Relaxed point defects in Ga2SnGeS6 (Fdd2)

Each is one defect in a periodic cell, named by the atoms that it adds and removes. Nearby atoms may have rearranged, and its site needn't be the most stable one. Unless it was free, the lattice is the bulk crystal's, which may come from another functional.

Zn in place of one Ga atom (Ga23Ge12S72Sn12Zn, charge -1), relaxed in r2SCAN+rVV10:
120
Lattice="0 0 11.6458 -10.75 0 5.8229 0 -22.6348 5.8229" pbc="T T T"
Ga -0.34 -6.039 2.531
Ga -1.726 -2.817 2.786
Sn -4.989 -3.241 4.004
S -0.048 -16.312 4.61
S -3.514 -6.457 4.562
S -5.323 -0.254 4.862
S -1.794 -9.609 4.99
S -2.281 -3.021 4.968
S -1.836 -13.188 5.143
Ga -1.825 -17.461 5.538
Ga -1.946 -5.175 5.486
Ga -3.492 -8.347 5.723
Ge -5.372 -11.255 6.299
Ge -1.779 -11.327 6.343
Sn -3.802 -14.464 6.753
Sn -6.815 -7.962 6.883
S -5.339 -4.868 7.522
S -3.621 -11.51 7.724
S -1.891 -17.163 7.783
S -7.079 -11.05 7.795
S -8.921 -5.71 7.766
S -1.691 -5.19 7.77
S -7.208 -1.79 7.836
S -3.511 -20.787 7.919
S -6.601 -14.361 7.865
S -3.957 -8.245 7.919
S -0.105 -1.845 7.94
S -10.748 -1.54 7.97
S -3.55 -1.85 8.081
S -0.08 -20.605 8.272
Ga -6.948 -16.514 8.363
Ga -3.712 -6.088 8.447
Ga -5.491 -19.721 8.656
Ga -5.472 -2.987 8.704
Ge -7.199 -0.08 9.208
Ge -3.568 -22.55 9.259
Ge -3.572 -0.004 9.295
Ge -0.016 -22.528 9.412
Sn -2.134 -19.032 9.784
Sn -1.613 -3.166 9.862
Sn -8.638 -4.319 10.305
S -3.648 -16.261 10.447
S -0.019 -6.507 10.382
S -7.043 -6.444 10.458
S -0.074 -16.983 10.643
S -7.285 -16.506 10.641
S -10.701 -6.031 10.613
S -8.98 -22.523 10.678
S -1.857 -22.371 10.746
Sn -9.197 -18.467 10.695
S -1.739 -13.135 10.714
S -9.057 -9.556 10.668
S -3.386 -6.068 10.701
S -1.725 -0.225 10.655
S -8.913 -0.116 10.707
S -8.804 -13.118 10.808
S -1.914 -9.604 10.769
S -5.121 -19.612 10.862
S -5.371 -13.195 10.948
S -5.455 -9.535 10.925
S -5.773 -3.095 10.924
Ga -5.313 -17.449 11.362
Ga -5.334 -5.213 11.412
Zn -10.685 -14.289 11.609
Ga -3.472 -14.342 11.592
Ga -7.361 -8.4 11.592
Ga -0.131 -8.4 11.602
Ge -9.006 -11.279 12.044
Ge -1.769 -11.449 12.099
Ge -5.397 -11.378 12.173
Sn -3.448 -8.179 12.606
Sn -7.522 -14.441 12.836
S -1.73 -4.627 13.166
S -8.923 -17.781 13.272
S -1.882 -17.776 13.37
S -8.91 -4.962 13.359
Sn -0.275 -15.644 13.515
S -7.241 -11.513 13.535
S -10.718 -11.131 13.53
S -3.554 -11.134 13.52
S -5.574 -17.406 13.626
S -0.06 -11.444 13.61
Sn -10.464 -7.212 13.633
S -7.05 -20.897 13.688
S -0.878 -8.165 13.693
S -5.147 -5.342 13.661
S -3.699 -1.723 13.749
S -3.523 -20.837 13.838
S -10.076 -14.416 13.806
S -3.171 -14.432 13.815
S -7.696 -8.229 13.816
S -7.145 -1.978 13.979
Ga -10.564 -16.522 14.277
Ga -3.62 -16.547 14.293
Ga -7.128 -6.124 14.306
Ga -8.829 -19.666 14.5
Ga -1.616 -19.718 14.534
Ga -9.049 -3.022 14.579
Ge -7.167 -0.059 15.144
Sn -5.529 -19.424 15.558
S -7.231 -15.969 16.069
S -5.41 -22.444 16.458
S -8.096 -19.458 16.601
S -3.8 -16.629 16.553
S -5.288 -13.023 16.583
S -5.462 -9.449 16.628
S -7.032 -5.919 16.552
S -8.976 -12.947 16.736
S -9.626 -3.177 16.73
S -1.341 -19.591 16.755
S -8.903 -9.369 16.971
Ga -8.673 -17.333 17.077
Ga -9.096 -5.296 17.203
Ga -7.204 -14.178 17.358
Ge -8.958 -11.284 18.136
S -5.422 -17.864 19.103
S -8.969 -17.365 19.339
S -10.675 -20.923 19.44
S -7.149 -21.054 19.539
Ge -10.701 -22.596 20.852

Zn in place of one Ga atom (Ga23Ge12S72Sn12Zn, charge +1), relaxed in r2SCAN+rVV10:
120
Lattice="0 0 11.6458 -10.75 0 5.8229 0 -22.6348 5.8229" pbc="T T T"
Ga -0.278 -6.032 2.447
Ga -1.935 -2.906 2.773
Ge -3.561 -0.009 3.358
S -3.547 -6.399 4.56
Sn -5.068 -4.136 4.783
S -5.249 -0.174 4.867
S -2.403 -3.08 4.997
S -1.894 -9.537 5.108
S -1.82 -13.191 5.364
Ga -1.844 -5.172 5.503
Ga -1.516 -17.377 5.56
Ga -3.731 -8.325 5.744
Ge -5.423 -11.3 6.382
Ge -1.87 -11.292 6.473
Sn -7.11 -8.016 6.829
Sn -4.032 -14.667 7.164
S -5.425 -4.771 7.437
S -5.41 -17.731 7.579
S -8.909 -5.613 7.645
S -1.679 -5.313 7.738
S -7.142 -1.563 7.665
S -1.041 -17.483 7.828
S -3.688 -11.461 7.849
S -7.167 -11.087 7.833
S -4.177 -8.164 7.909
S -0.102 -1.777 7.873
S -3.438 -20.724 7.966
S -6.708 -14.449 8.001
S -0.058 -20.98 8.071
S -10.641 -1.992 8.228
S -3.521 -1.858 8.162
Ga -3.735 -6.024 8.346
Ga -7.025 -16.6 8.639
Ga -5.536 -2.849 8.632
Ga -5.28 -19.587 8.788
Ge -10.685 -0.152 9.38
Sn -1.468 -3.392 9.833
Sn -1.965 -19.538 9.916
S -7.121 -6.363 10.309
S -10.687 -16.09 10.427
S -3.6 -16.108 10.359
Sn -8.656 -4.138 10.548
S -10.687 -6.103 10.569
S -3.431 -5.883 10.59
S -8.973 -22.49 10.67
S -1.815 -22.432 10.684
S -1.696 -13.053 10.709
S -8.866 -13.023 10.706
S -9.196 -9.467 10.712
S -1.926 -9.539 10.676
S -8.824 -0.172 10.676
S -1.694 -0.184 10.697
S -5.481 -9.425 10.823
S -5.971 -3.072 10.834
S -7.276 -16.723 10.883
S -0.129 -16.687 10.888
S -5.291 -13.04 10.864
S -4.707 -19.494 10.956
Ga -5.423 -5.186 11.345
Ga -5.14 -17.336 11.442
Ga -7.34 -8.287 11.471
Ga -0.15 -8.298 11.487
Ga -3.424 -14.255 11.569
Ga -10.632 -14.262 11.69
Ge -8.989 -11.254 12.061
Ge -1.793 -11.328 12.051
Ge -5.369 -11.227 12.109
Sn -3.387 -7.973 12.537
Sn -7.271 -14.39 12.557
Sn -10.626 -8.097 12.707
S -8.966 -4.769 13.226
S -1.867 -4.759 13.199
S -9.709 -17.72 13.441
S -1.931 -17.674 13.41
Sn -0.336 -15.433 13.383
S -7.203 -11.427 13.467
S -3.57 -11.018 13.482
S -5.274 -5.532 13.547
S -3.554 -1.583 13.505
S -0.12 -11.426 13.603
S -10.714 -10.978 13.557
S -7.955 -8.206 13.626
S -0.822 -8.167 13.628
S -7.146 -20.671 13.688
S -5.548 -17.235 13.713
S -9.762 -14.124 13.743
S -3.052 -14.384 13.805
S -7.077 -1.762 13.835
S -3.534 -20.815 13.876
Ga -7.342 -6.103 14.119
Ga -8.92 -2.868 14.437
Ga -9.087 -19.682 14.536
Ga -1.694 -19.625 14.517
Ga -3.57 -16.464 14.482
Ge -7.175 -22.59 14.961
Ge -10.731 -0.013 15.044
Zn -9.497 -15.913 15.056
Ge -3.538 -22.632 15.17
Ge -7.076 -0.039 15.18
Sn -5.637 -19.359 15.551
S -10.736 -6.513 16.01
S -7.382 -16.131 16.259
S -5.42 -22.368 16.432
S -7.13 -6.116 16.41
S -8.335 -19.539 16.646
S -5.548 -9.564 16.614
S -9.482 -3.142 16.597
S -1.157 -19.53 16.672
S -3.621 -16.662 16.751
S -5.273 -13.17 16.793
S -8.985 -13.003 16.79
S -8.967 -9.439 16.886
Ga -9.183 -5.315 17.088
Ga -8.894 -17.503 17.366
Ga -7.255 -14.235 17.463
Ge -9.024 -11.29 18.146
S -10.582 -20.812 19.557
S -9.044 -17.461 19.619
S -7.126 -20.784 19.81
Sn -9.112 -19.533 21.519

Zn in place of one Ga atom (Ga23Ge12S72Sn12Zn, atomic moments summing to 0.7 μB), loosely relaxed in r2SCAN+rVV10:
120
Lattice="0 0 11.6458 -10.75 0 5.8229 0 -22.6348 5.8229" pbc="T T T"
Ga -0.333 -6.033 2.505
Ga -1.744 -2.832 2.803
Sn -5.019 -3.242 4.013
S -3.5 -6.485 4.54
S -0.035 -16.321 4.603
S -5.344 -0.232 4.872
S -1.812 -9.645 4.99
S -2.304 -3.037 4.983
S -1.848 -13.217 5.149
Ga -1.797 -17.504 5.537
Ga -1.959 -5.191 5.489
Ga -3.497 -8.359 5.729
Ge -5.399 -11.25 6.308
Ge -1.795 -11.349 6.351
Sn -3.841 -14.435 6.744
Sn -6.861 -7.968 6.873
S -5.292 -4.847 7.5
S -3.643 -11.568 7.729
S -1.871 -17.173 7.774
S -7.1 -11.07 7.809
S -8.912 -5.688 7.767
S -1.676 -5.206 7.771
S -3.519 -20.794 7.93
S -6.629 -14.351 7.875
S -3.951 -8.262 7.924
S -0.111 -1.86 7.93
S -7.204 -1.805 7.85
S -3.551 -1.778 8.038
S -10.744 -1.559 8.022
S -0.091 -20.62 8.329
Ga -6.942 -16.511 8.353
Ga -3.708 -6.106 8.459
Ga -5.495 -19.715 8.662
Ga -5.443 -2.989 8.705
Ge -7.218 -0.109 9.22
Ge -3.583 -22.56 9.272
Ge -3.562 -0.001 9.323
Ge -0.032 -22.555 9.465
Sn -2.121 -19.055 9.773
Sn -1.618 -3.171 9.869
S -3.638 -16.233 10.444
S -0.028 -6.511 10.414
Sn -8.692 -4.341 10.369
S -7.028 -6.398 10.47
S -0.011 -17.078 10.6
S -7.292 -16.482 10.631
S -10.71 -6.046 10.592
Sn -9.133 -18.479 10.699
S -1.768 -13.131 10.736
S -9.065 -9.509 10.685
S -3.389 -6.077 10.71
S -1.727 -0.237 10.676
S -8.904 -0.077 10.742
S -1.882 -22.382 10.781
S -8.836 -13.098 10.802
S -1.932 -9.599 10.784
S -5.134 -19.607 10.873
S -5.457 -9.506 10.925
S -5.647 -3.016 10.926
S -5.385 -13.173 10.954
Ga -5.308 -17.435 11.306
Ga -5.315 -5.154 11.413
Zn -10.69 -14.294 11.613
Ga -3.493 -14.328 11.623
Ga -7.356 -8.359 11.606
Ga -0.144 -8.421 11.619
Ge -9.034 -11.249 12.034
Ge -1.793 -11.438 12.118
Ge -5.409 -11.346 12.172
Sn -3.455 -8.166 12.641
Sn -7.507 -14.358 12.818
S -1.732 -4.619 13.153
S -8.888 -17.815 13.261
S -1.849 -17.788 13.33
S -8.91 -4.964 13.366
Sn -0.233 -15.648 13.545
S -7.267 -11.515 13.527
S -10.735 -11.148 13.537
S -3.578 -11.128 13.54
S -7.101 -20.956 13.607
S -0.004 -20.977 13.562
S -5.566 -17.392 13.6
S -0.086 -11.443 13.633
S -0.875 -8.168 13.714
Sn -10.479 -7.213 13.686
S -5.144 -5.285 13.668
S -10.072 -14.423 13.806
S -7.638 -8.237 13.836
S -3.706 -1.726 13.762
S -3.533 -20.759 13.904
S -3.213 -14.443 13.854
S -7.147 -1.958 13.966
Ga -3.568 -16.579 14.284
Ga -10.542 -16.534 14.256
Ga -7.11 -6.128 14.302
Ga -8.834 -19.698 14.481
Ga -1.548 -19.666 14.566
Ga -9.043 -3.018 14.569
Ge -7.18 -0.051 15.144
Sn -5.536 -19.448 15.229
S -7.186 -15.937 16.047
S -5.416 -22.329 16.441
S -7.893 -19.424 16.53
S -3.83 -16.819 16.515
S -5.313 -13.008 16.576
S -5.478 -9.45 16.635
S -7.027 -5.922 16.556
S -9.642 -3.174 16.72
S -1.282 -19.629 16.777
S -9.009 -12.96 16.753
Ga -8.603 -17.303 17.044
S -8.916 -9.386 16.979
Ga -9.086 -5.285 17.207
Ga -7.217 -14.158 17.36
Ge -8.983 -11.295 18.157
S -5.405 -17.855 19.119
S -8.944 -17.398 19.291
S -7.181 -21.023 19.563
Ge -10.722 -22.621 20.841
S -9.008 -22.517 22.312

Zn in place of one Ga atom (Ga23Ge12S72Sn12Zn, charge +3), relaxed in r2SCAN+rVV10:
120
Lattice="0 0 11.6458 -10.75 0 5.8229 0 -22.6348 5.8229" pbc="T T T"
S -0.162 -2.027 2.396
Ga -0.155 -6.104 2.657
Ga -2.207 -2.993 2.846
Ge -3.767 -0.064 3.413
Ge -0.184 -0.168 3.586
S -3.576 -6.424 4.629
Sn -5.25 -4.122 4.914
S -5.473 -0.184 4.892
S -1.72 -9.553 5.105
S -2.605 -3.073 5.062
S -1.594 -13.239 5.351
Ga -1.533 -17.361 5.503
Ga -1.879 -5.131 5.519
Ga -3.531 -8.41 5.787
Ge -5.243 -11.356 6.305
Ge -1.625 -11.29 6.447
Sn -3.764 -14.6 6.874
Sn -6.858 -8.194 7.055
S -5.452 -4.845 7.506
S -1.085 -17.497 7.781
S -6.572 -14.46 7.822
S -3.51 -11.543 7.765
S -6.967 -11.15 7.782
S -8.867 -5.457 7.772
S -1.759 -5.194 7.805
S -7.385 -1.726 7.802
S -0.24 -1.861 7.944
S -4.028 -8.227 7.967
S -0.257 -21.061 8.052
S -3.621 -20.781 8.05
S -3.652 -1.858 8.226
Ga -7.043 -16.582 8.382
Ga -3.765 -6.073 8.472
Ga -5.604 -2.925 8.683
Ga -5.491 -19.655 8.832
Ge -7.401 -0.043 9.231
Ge -0.139 -0.047 9.246
Ge -3.715 -0.013 9.451
Sn -8.899 -3.553 9.799
Sn -1.687 -3.267 9.906
Sn -2.239 -19.511 10.027
S -3.516 -16.124 10.101
S -10.679 -16.172 10.33
S -7.183 -6.478 10.353
S -0.067 -6.482 10.447
S -8.718 -13.08 10.503
S -8.89 -9.63 10.53
S -1.669 -9.675 10.579
S -2.023 -22.452 10.74
S -7.241 -16.583 10.696
S -0.08 -16.458 10.723
S -1.431 -13.135 10.721
S -10.622 -5.803 10.692
S -3.541 -5.694 10.675
S -9.082 -0.281 10.73
S -6.174 -3.045 10.827
S -1.852 -0.2 10.759
S -5.107 -13.125 10.905
S -4.903 -19.415 11.021
S -5.238 -9.362 10.997
Ga -5.074 -17.177 11.307
Ga -5.652 -5.181 11.309
Ga -10.399 -14.358 11.539
Ga -3.189 -14.397 11.46
Ga -7.257 -8.38 11.509
Ga -0.138 -8.402 11.643
Ge -8.835 -11.284 11.937
Sn -7.021 -14.426 12.024
Ge -1.635 -11.303 12.037
Ge -5.177 -11.181 12.176
S -2.156 -17.906 13.184
Sn -3.388 -7.112 13.308
S -1.848 -4.902 13.317
S -9.772 -17.865 13.378
S -5.544 -16.319 13.393
S -7.037 -11.711 13.368
S -8.968 -4.978 13.402
S -9.082 -14.359 13.467
S -10.48 -11.193 13.508
S -3.366 -11.168 13.503
S -3.765 -1.649 13.545
S -2.542 -14.413 13.623
S -5.352 -5.192 13.588
S -0.055 -20.897 13.707
S -7.738 -8.316 13.732
Sn -10.465 -7.212 13.671
S -7.301 -20.766 13.833
S -0.683 -8.21 13.809
S -7.283 -1.854 13.857
S -3.824 -20.878 13.994
Ga -3.361 -16.38 14.334
Ga -7.229 -6.21 14.25
Ga -1.947 -19.69 14.471
Ga -9.085 -3.003 14.546
Ga -9.293 -19.794 14.561
Zn -9.25 -16.083 14.901
Ge -7.289 -0.103 15.173
Sn -5.994 -19.595 16.002
S -7.287 -16.312 16.251
S -7.127 -6.201 16.538
S -5.656 -22.398 16.556
S -1.273 -19.538 16.6
S -3.637 -16.664 16.583
S -5.103 -13.178 16.614
S -8.753 -12.925 16.606
S -8.673 -19.618 16.735
S -5.436 -9.536 16.67
S -9.525 -3.126 16.732
S -8.834 -9.339 16.986
Ga -9.117 -5.266 17.174
Ga -7.078 -14.29 17.287
Ga -8.989 -17.469 17.368
Ge -8.826 -11.266 18.075
Sn -10.717 -14.576 18.482
S -5.444 -17.88 19.147
S -10.666 -11.482 19.37
S -9.131 -17.356 19.577
S -7.285 -20.866 19.778
Sn -9.362 -19.483 21.422
S -9.148 -22.475 22.334

Zn in place of one Ga atom (Ga23Ge12S72Sn12Zn, charge +2, atomic moments summing to 0.7 μB), relaxed in r2SCAN+rVV10:
120
Lattice="0 0 11.6458 -10.75 0 5.8229 0 -22.6348 5.8229" pbc="T T T"
Ga -0.203 -6.046 2.441
Ga -1.919 -2.841 2.823
S -3.546 -6.43 4.468
Sn -5.033 -4.097 4.755
S -2.379 -3.14 5.027
S -5.251 -0.148 4.956
S -1.918 -9.566 5.102
S -1.838 -13.251 5.409
Ga -1.858 -5.259 5.496
Ga -1.541 -17.373 5.6
Ga -3.781 -8.338 5.655
Ge -5.46 -11.3 6.304
Ge -1.873 -11.316 6.475
Sn -7.096 -8.063 6.807
Sn -4.033 -14.624 7.12
S -5.411 -4.738 7.413
S -5.384 -17.732 7.62
S -7.22 -11.065 7.737
S -8.85 -5.564 7.698
S -1.665 -5.547 7.688
S -7.173 -1.588 7.686
S -3.736 -11.453 7.793
S -4.349 -8.177 7.804
S -0.004 -1.666 7.758
S -1.034 -17.444 7.868
S -3.47 -20.717 8.047
S -6.778 -14.404 7.988
S -0.097 -20.966 8.147
S -3.486 -1.847 8.154
Ga -3.758 -6.059 8.256
S -10.625 -1.976 8.274
Ga -7.029 -16.566 8.573
Ga -5.477 -2.802 8.608
Ga -5.316 -19.582 8.859
Ge -0.01 -0.039 9.208
Ge -3.569 -22.628 9.276
Ge -3.507 -0.007 9.326
Ge -10.693 -0.144 9.454
Sn -1.967 -19.527 9.958
S -3.546 -16.083 10.315
S -7.108 -6.352 10.301
S -10.665 -16.134 10.454
S -1.804 -12.925 10.54
S -3.478 -6.03 10.544
S -8.907 -13.004 10.62
S -1.985 -9.43 10.638
S -10.652 -6.092 10.554
Sn -8.607 -4.065 10.603
Sn -1.4 -4.028 10.59
S -9.012 -22.471 10.703
S -9.181 -9.488 10.652
S -8.81 -0.174 10.709
S -1.701 -0.147 10.702
S -1.811 -22.442 10.768
S -5.497 -9.47 10.784
S -5.927 -3.057 10.824
S -7.251 -16.652 10.857
S -0.091 -16.708 10.901
S -5.299 -13.128 10.945
S -4.769 -19.436 11.037
Ga -5.418 -5.175 11.325
Ga -7.347 -8.284 11.443
Ga -5.078 -17.255 11.453
Ga -0.201 -8.246 11.493
Ga -10.612 -14.272 11.648
Ga -3.298 -14.282 11.574
Ge -1.826 -11.263 11.955
Ge -9.014 -11.249 12.026
Ge -5.423 -11.231 12.119
Sn -7.253 -14.448 12.28
Sn -10.668 -8.058 12.6
Sn -3.48 -8.03 12.572
S -1.848 -4.737 13.225
S -8.977 -4.751 13.254
S -3.584 -11.02 13.428
S -9.71 -17.734 13.455
S -1.932 -17.641 13.461
Sn -0.224 -15.51 13.458
S -7.242 -11.473 13.455
S -0.151 -11.419 13.484
S -5.257 -5.504 13.521
S -9.525 -14.213 13.647
S -10.719 -11.047 13.55
S -7.939 -8.195 13.595
S -0.849 -8.145 13.632
S -3.572 -1.567 13.588
S -7.175 -20.683 13.659
S -5.562 -16.93 13.668
S -2.883 -14.31 13.788
S -3.522 -20.804 13.862
S -7.03 -1.844 14.005
Ga -7.332 -6.084 14.082
Ga -3.535 -16.352 14.496
Ga -9.007 -2.826 14.467
Ga -9.091 -19.694 14.553
Ga -1.715 -19.611 14.571
Ge -7.197 -22.598 14.955
Zn -9.437 -15.954 15.084
Ge -7.083 -0.061 15.261
Sn -5.645 -19.436 15.527
S -10.713 -6.338 16.129
S -7.353 -16.151 16.298
S -5.425 -22.287 16.396
S -7.064 -6.145 16.38
S -5.595 -9.579 16.523
S -8.287 -19.565 16.651
S -1.246 -19.528 16.745
S -8.97 -12.958 16.664
S -9.427 -3.102 16.684
S -3.619 -16.588 16.761
S -5.293 -13.185 16.75
S -9.057 -9.388 16.766
Ga -8.988 -5.236 17.147
Ga -8.859 -17.537 17.389
Ga -7.298 -14.219 17.442
Ge -9.066 -11.246 18.016
S -10.591 -20.754 19.626
S -9.015 -17.529 19.639
S -7.151 -20.797 19.887
Sn -9.144 -19.635 21.6
